Relaxed structures from a DFT study of cleavage through a sheet of Ta on Al sites in the (111) plane of Al (Fm-3m); 3.63 Ta per nm² or 1 per 4 primitive cells of the plane, neutral cell, cut between atomic planes 2.30 Å apart

They can include metastable forms, forms that only their symmetry keeps from distorting, and reference structures, such as a clean host or a free molecule. Many lattices were held, and may come from another functional. Learned potentials proposed many of the starting structures, and made any amorphous part.

A slab (27 Al and 1 Ta atoms), relaxed in r2SCAN with the first 4 atoms held:
28
Lattice="5.6401 0 0 2.82 4.8844 0 0 0 26.3" pbc="T T F"
Al 1.407 0.811 13.158
Al 4.227 0.811 13.158
Al 2.817 3.253 13.158
Al 5.637 3.253 13.158
Al 1.407 0.811 6.207
Al 4.227 0.814 6.201
Al 2.82 3.252 6.201
Al 5.634 3.252 6.201
Al 2.819 1.626 8.526
Al 5.636 1.626 8.526
Al 4.227 4.066 8.526
Al 7.047 4.067 8.529
Al 0.002 0 10.836
Al 2.812 0 10.836
Al 1.407 2.434 10.836
Al 4.227 2.439 10.833
Al 2.814 1.623 15.464
Al 5.64 1.623 15.464
Al 4.227 4.071 15.464
Al 7.047 4.067 15.47
Al 4.227 2.439 17.764
Al 7.047 2.441 17.759
Al 5.638 4.881 17.759
Al 8.456 4.881 17.759
Ta 1.407 0.811 19.936
Al 4.227 0.813 20.209
Al 2.819 3.252 20.209
Al 5.635 3.252 20.209

A periodic cell of the crystal with a sheet of the guest (Al27Ta), relaxed in r2SCAN with its height free:
{"group": "R-3m", "cell": {"a": 5.64, "c": 48.415}, "sites": [["Al", "6c", 0, 0, 0.1426], ["Al", "6c", 0, 0, 0.2846], ["Al", "6c", 0, 0, 0.4292], ["Al", "9e", 0, 0.5, 0], ["Al", "18h", 0.0004, 0.5002, 0.2856], ["Al", "18h", 0.0006, 0.5003, 0.8571], ["Al", "18h", 0.001, 0.5005, 0.5714], ["Ta", "3a", 0, 0, 0]]}
